Relaxed structures: I4/m Nb21S8(100) on Fm-3m LaH2(111)

2 cells of Nb21S8(100) on 8 of LaH2(111), with [001] along [1-21]; the film is strained by +3.0% and −4.9% in the plane and +1.6% along its normal. The learned potential PET-MAD placed the film on the substrate, for up to three pairs of terminations. DFT then relaxed up to 6 Å on each side of the interface, with the rest of the substrate held and the rest of the film rigid, and the same atoms of each slab alone.

The interface (64 H, 32 La, 84 Nb and 32 S atoms), relaxed in r2SCAN+rVV10:
212
Lattice="0 6.9207 0 -15.9828 0 0 0 0 43.2" pbc="T T F"
H -11.991 2.307 7.22
H -7.995 2.307 7.22
H -3.999 2.307 7.22
H -0.004 2.307 7.22
H -13.989 5.767 7.22
H -9.993 5.767 7.22
H -5.997 5.767 7.22
H -2.001 5.767 7.22
La -13.986 3.458 8.113
La -9.991 3.458 8.113
La -5.995 3.458 8.113
La -1.999 3.458 8.113
La -11.988 6.918 8.113
La -7.993 6.918 8.113
La -3.997 6.918 8.113
La -0.001 6.918 8.113
H -13.994 1.149 8.832
H -9.999 1.149 8.832
H -6.003 1.149 8.832
H -2.007 1.149 8.832
H -11.997 4.609 8.832
H -8.001 4.609 8.832
H -4.005 4.609 8.832
H -0.01 4.609 8.832
H -11.988 0.002 10.454
H -7.992 0.002 10.454
H -3.996 0.002 10.454
H -0.001 0.002 10.454
H -13.986 3.462 10.454
H -9.99 3.462 10.454
H -5.994 3.462 10.454
H -1.998 3.462 10.454
La -13.983 1.153 11.303
La -9.987 1.153 11.303
La -5.991 1.153 11.303
La -1.996 1.153 11.303
La -15.981 4.613 11.303
La -11.985 4.613 11.303
La -7.989 4.613 11.303
La -3.994 4.613 11.303
H -11.987 2.307 12.121
H -7.991 2.307 12.121
H -3.996 2.307 12.121
H 0 2.307 12.121
H -13.985 5.767 12.121
H -9.989 5.767 12.121
H -5.994 5.767 12.121
H -1.998 5.767 12.121
H -13.985 1.153 13.753
H -9.989 1.153 13.753
H -5.994 1.153 13.753
H -1.998 1.153 13.753
H -11.987 4.614 13.753
H -7.991 4.614 13.753
H -3.996 4.614 13.753
H 0 4.614 13.753
La -11.99 2.327 14.527
La -7.987 2.314 14.531
La -3.977 2.314 14.55
La -10.028 5.772 14.518
La -5.97 5.784 14.54
La -15.981 2.277 14.574
La -14.008 5.797 14.594
La -1.985 5.766 14.628
H -14.008 3.476 15.303
H -9.972 3.477 15.289
H -5.995 3.502 15.277
H -8.034 6.894 15.286
H -12.011 0.035 15.377
H -3.944 0.005 15.382
H -0.009 0.009 15.442
H -1.97 3.446 15.43
H -5.961 1.187 16.482
H -12.069 2.322 16.919
H -8.083 2.327 16.906
H -3.745 2.25 16.952
H -6.027 5.665 16.953
H -10.006 5.787 16.962
H -15.969 2.148 17.122
H -1.984 5.911 17.113
H -14.089 5.952 17.071
La -8.076 0.029 17.668
La -5.727 3.427 17.655
La -14.031 3.546 17.741
La -10.115 3.475 17.735
La -11.953 0.031 17.823
La -4.133 0.009 17.843
La -1.874 3.511 17.88
H -15.956 4.714 18.212
H -7.865 4.186 18.277
La -0.017 0.023 18.404
H -10.027 1.257 18.539
H -13.832 1.344 18.707
H -12.163 4.735 18.66
H -3.529 4.83 18.668
H -2.378 1.297 18.815
S -5.718 1.685 20.023
Nb -7.684 3.491 20.101
S -5.788 5.163 20.074
Nb -7.546 6.914 20.261
Nb -12.996 1.732 20.403
Nb -12.902 5.035 20.446
Nb -9.852 1.635 20.458
Nb -3.209 1.68 20.579
Nb -3.318 5.054 20.57
Nb -9.828 5.158 20.63
S -0.995 5.104 21.14
S -0.915 1.631 21.244
S -11.461 6.881 21.296
S -11.371 3.362 21.383
Nb -15.123 3.461 21.568
Nb -15.165 6.75 21.681
Nb -5.042 3.392 21.781
Nb -4.947 6.875 21.766
Nb -7.183 1.68 22.367
Nb -7.18 5.14 22.389
S -13.749 1.638 22.663
S -13.7 5.093 22.736
Nb -2.107 3.392 22.847
Nb -9.267 3.397 22.878
Nb -2.091 6.819 22.884
Nb -9.294 6.869 22.857
Nb -11.444 1.655 23.325
Nb -11.424 5.119 23.339
Nb -15.957 1.671 23.717
Nb -15.952 5.088 23.734
Nb -4.447 1.659 24.099
Nb -4.445 5.118 24.102
Nb -13.765 3.362 24.598
Nb -6.68 3.392 24.597
Nb -13.78 6.863 24.59
Nb -6.677 6.856 24.599
S -2.169 1.663 24.805
S -2.169 5.117 24.814
Nb -8.765 1.669 25.131
Nb -8.758 5.132 25.141
Nb -10.924 3.399 25.717
Nb -10.924 6.86 25.717
S -14.919 1.659 26.037
Nb -0.771 3.398 26.018
S -14.919 5.119 26.037
Nb -0.771 6.858 26.018
S -4.562 3.383 26.064
S -4.562 6.843 26.064
Nb -6.14 1.663 26.899
Nb -6.14 5.124 26.899
Nb -12.749 1.639 27.073
Nb -2.996 1.661 27.126
Nb -12.749 5.1 27.073
Nb -2.996 5.121 27.126
S -10.154 1.679 27.364
S -10.154 5.14 27.364
Nb -8.283 3.39 27.59
Nb -8.283 6.851 27.59
Nb -15.675 1.671 28.407
Nb -15.675 5.131 28.407
S -13.8 3.374 28.637
S -13.8 6.835 28.637
Nb -11.202 3.4 28.94
Nb -4.987 3.405 28.876
Nb -11.202 6.86 28.94
Nb -4.987 6.865 28.876
Nb -1.835 3.391 29.095
Nb -1.835 6.851 29.095
S -3.415 1.676 29.927
S -3.415 5.136 29.927
Nb -7.192 1.67 29.989
S -9.029 3.41 29.966
Nb -7.192 5.131 29.989
S -9.029 6.87 29.966
Nb -13.032 1.653 30.282
Nb -13.032 5.113 30.282
Nb -15.174 3.369 30.869
Nb -15.174 6.829 30.869
S -5.797 3.403 31.185
S -5.797 6.864 31.185
Nb -10.192 1.67 31.418
Nb -1.287 1.65 31.382
Nb -10.192 5.131 31.418
Nb -1.287 5.111 31.382
Nb -3.506 3.392 31.9
Nb -3.506 6.852 31.9
Nb -7.986 3.392 32.289
Nb -7.986 6.852 32.289
Nb -12.528 3.381 32.665
Nb -12.528 6.842 32.665
Nb -14.671 1.647 33.15
Nb -14.671 5.108 33.15
Nb -5.789 1.666 33.161
S -10.246 3.4 33.238
Nb -5.789 5.126 33.161
S -10.246 6.86 33.238
Nb -0.75 3.383 33.673
Nb -0.75 6.843 33.673
Nb -2.814 1.658 34.211
Nb -2.814 5.118 34.211
Nb -8.86 1.667 34.394
Nb -8.86 5.128 34.394
S -12.557 1.654 34.686
S -6.999 3.393 34.722
S -12.557 5.115 34.686
S -6.999 6.854 34.722
Nb -4.577 3.393 35.091
Nb -4.577 6.853 35.091
Nb -14.185 3.382 35.405
Nb -10.978 3.388 35.448
Nb -14.185 6.843 35.405
Nb -10.978 6.848 35.448
Nb -0.338 1.653 35.966
S -2.185 3.385 36.033
Nb -0.338 5.113 35.966
S -2.185 6.846 36.033

The strained slab of I4/m Nb21S8(100) alone (84 Nb and 32 S atoms), relaxed in r2SCAN+rVV10:
116
Lattice="0 6.9207 0 -15.9828 0 0 0 0 30.24" pbc="T T F"
S -5.74 1.703 7.065
S -5.74 5.164 7.065
Nb -7.624 3.434 7.191
Nb -7.624 6.894 7.191
Nb -12.887 1.704 7.645
Nb -9.797 1.703 7.616
Nb -12.887 5.164 7.645
Nb -9.797 5.163 7.616
Nb -3.365 1.703 8.012
Nb -3.365 5.164 8.012
S -0.954 1.704 8.372
S -0.954 5.165 8.372
S -11.372 3.434 8.506
S -11.372 6.894 8.506
Nb -15.097 3.434 8.739
Nb -15.097 6.895 8.739
Nb -5.109 3.433 8.919
Nb -5.109 6.894 8.919
Nb -7.21 1.704 9.418
Nb -7.21 5.164 9.418
S -13.695 1.703 9.842
S -13.695 5.163 9.842
Nb -9.248 3.435 9.959
Nb -2.124 3.435 9.988
Nb -9.248 6.895 9.959
Nb -2.124 6.896 9.988
Nb -11.406 1.703 10.451
Nb -11.406 5.164 10.451
Nb -15.938 1.705 10.843
Nb -15.938 5.166 10.843
Nb -4.435 1.702 11.218
Nb -4.435 5.162 11.218
Nb -13.753 3.432 11.712
Nb -6.661 3.433 11.7
Nb -13.753 6.892 11.712
Nb -6.661 6.894 11.7
S -2.152 1.708 11.944
S -2.152 5.169 11.944
Nb -8.737 1.707 12.243
Nb -8.737 5.167 12.243
Nb -10.907 3.443 12.833
Nb -10.907 6.904 12.833
Nb -0.753 3.442 13.135
Nb -0.753 6.902 13.135
S -14.901 1.703 13.154
S -4.544 3.427 13.181
S -14.901 5.163 13.154
S -4.544 6.887 13.181
Nb -6.123 1.707 14.015
Nb -6.123 5.167 14.015
Nb -12.731 1.683 14.19
Nb -2.979 1.705 14.243
Nb -12.731 5.144 14.19
Nb -2.979 5.165 14.243
S -10.136 1.723 14.48
S -10.136 5.184 14.48
Nb -8.265 3.434 14.707
Nb -8.265 6.894 14.707
Nb -15.657 1.715 15.524
Nb -15.657 5.175 15.524
S -13.782 3.418 15.753
S -13.782 6.879 15.753
Nb -4.97 3.449 15.993
Nb -4.97 6.909 15.993
Nb -11.184 3.443 16.056
Nb -11.184 6.904 16.056
Nb -1.817 3.435 16.212
Nb -1.817 6.895 16.212
S -3.397 1.72 17.044
S -3.397 5.18 17.044
Nb -7.174 1.714 17.105
S -9.011 3.453 17.083
Nb -7.174 5.175 17.105
S -9.011 6.914 17.083
Nb -13.014 1.697 17.398
Nb -13.014 5.157 17.398
Nb -15.156 3.413 17.986
Nb -15.156 6.873 17.986
S -5.779 3.447 18.302
S -5.779 6.907 18.302
Nb -10.175 1.714 18.535
Nb -1.269 1.694 18.499
Nb -10.175 5.174 18.535
Nb -1.269 5.155 18.499
Nb -3.488 3.436 19.016
Nb -3.488 6.896 19.016
Nb -7.968 3.436 19.406
Nb -7.968 6.896 19.406
Nb -12.51 3.425 19.782
Nb -12.51 6.886 19.782
Nb -14.653 1.691 20.266
Nb -5.771 1.71 20.277
Nb -14.653 5.151 20.266
Nb -5.771 5.17 20.277
S -10.229 3.444 20.355
S -10.229 6.904 20.355
Nb -0.732 3.427 20.79
Nb -0.732 6.887 20.79
Nb -2.796 1.702 21.327
Nb -2.796 5.162 21.327
Nb -8.842 1.711 21.51
Nb -8.842 5.172 21.51
S -12.54 1.698 21.803
S -6.982 3.437 21.839
S -12.54 5.158 21.803
S -6.982 6.897 21.839
Nb -4.559 3.437 22.208
Nb -4.559 6.897 22.208
Nb -14.167 3.426 22.521
Nb -14.167 6.886 22.521
Nb -10.96 3.432 22.564
Nb -10.96 6.892 22.564
Nb -0.32 1.697 23.083
Nb -0.32 5.157 23.083
S -2.167 3.429 23.15
S -2.167 6.889 23.15
